Relaxed structures from a DFT study of one Nb atom on free-standing graphene with a divacancy whose 4 rim atoms are replaced by N

They can include metastable forms and reference structures, such as a clean host or a free molecule. Learned potentials proposed many of the starting structures, and made any amorphous part.

A slab (C66N4Nb), relaxed in r2SCAN+rVV10:
71
Lattice="14.7285 0 0 -7.3642 12.7552 0 0 0 14" pbc="T T F"
C 3.081 3.926 6.436
C 5.536 3.901 6.448
C 1.857 4.633 6.436
C 4.312 4.613 6.404
C 1.837 6.042 6.405
C 4.297 6.022 6.377
C 6.754 6.009 6.449
C 0.608 6.746 6.45
C 3.064 6.734 6.377
C 5.524 6.714 6.405
C 3.05 8.142 6.405
C 5.504 8.123 6.437
C 4.28 8.829 6.436
C 1.825 8.855 6.449
C 4.307 1.794 6.544
C 6.767 1.77 6.54
C 3.088 2.521 6.522
C 5.536 2.484 6.504
C 0.637 3.936 6.523
C 7.998 3.885 6.524
C -0.602 4.628 6.546
C 6.764 4.597 6.465
C -0.619 6.037 6.507
C 9.215 6.01 6.542
C -1.853 6.746 6.542
C 7.981 6.718 6.506
C 7.963 8.127 6.546
C 0.597 8.158 6.466
C 6.724 8.819 6.523
C -0.637 8.87 6.525
C 4.273 10.234 6.523
C 1.825 10.272 6.505
C 0.595 10.986 6.54
C 3.055 10.961 6.544
C 9.225 0.344 6.587
C 4.271 0.376 6.606
C 6.745 0.356 6.563
C 1.876 1.832 6.64
C 9.243 1.758 6.597
C 10.489 2.447 6.633
C 0.647 2.542 6.641
C 8.005 2.47 6.551
C -1.812 3.888 6.608
C 10.463 3.87 6.598
C 9.227 4.587 6.553
C 11.678 4.593 6.589
C -3.067 6.021 6.566
C 10.428 6.735 6.566
C -4.317 8.162 6.589
C -1.866 8.169 6.553
C -3.101 8.885 6.598
C 9.174 8.867 6.608
C 6.715 10.214 6.641
C -3.128 10.309 6.633
C -0.643 10.286 6.552
C 5.486 10.923 6.641
C -1.882 10.997 6.597
C -1.863 12.412 6.587
C 0.616 12.4 6.563
C 3.09 12.38 6.606
C 11.709 0.29 6.705
C 11.742 1.724 6.702
C 12.967 2.469 6.706
C -5.605 10.287 6.706
C -4.38 11.032 6.702
C -4.348 12.465 6.705
N 1.859 0.461 6.819
N -0.532 1.841 6.82
N 7.894 10.914 6.82
N 5.503 12.295 6.819
Nb -0.001 0 7.623
